Relaxed crystal structures

FeAl2 (Fm-3m), relaxed in r2SCAN:
{"group": "Fm-3m", "cell": {"a": 5.792}, "sites": [["Fe", "4a", 0, 0, 0], ["Al", "8c", 0.25, 0.25, 0.25]]}

FeSi2 (Cmcm), relaxed in r2SCAN:
{"group": "Cmcm", "cell": {"a": 5.238, "b": 7.526, "c": 3.864}, "sites": [["Fe", "4c", 0, 0.1146, 0.25], ["Si", "8g", 0.2411, 0.3654, 0.25]]}

FeGa2 (I4/mmm), relaxed in r2SCAN:
{"group": "I4/mmm", "cell": {"a": 3.133, "c": 8.194}, "sites": [["Fe", "2a", 0, 0, 0], ["Ga", "4e", 0, 0, 0.3411]]}

FeGa2 (Fddd), relaxed in r2SCAN:
{"group": "Fddd", "origin": 1, "cell": {"a": 8.132, "b": 4.718, "c": 8.533}, "sites": [["Fe", "8a", 0, 0, 0], ["Ga", "16e", 0.3254, 0, 0]]}
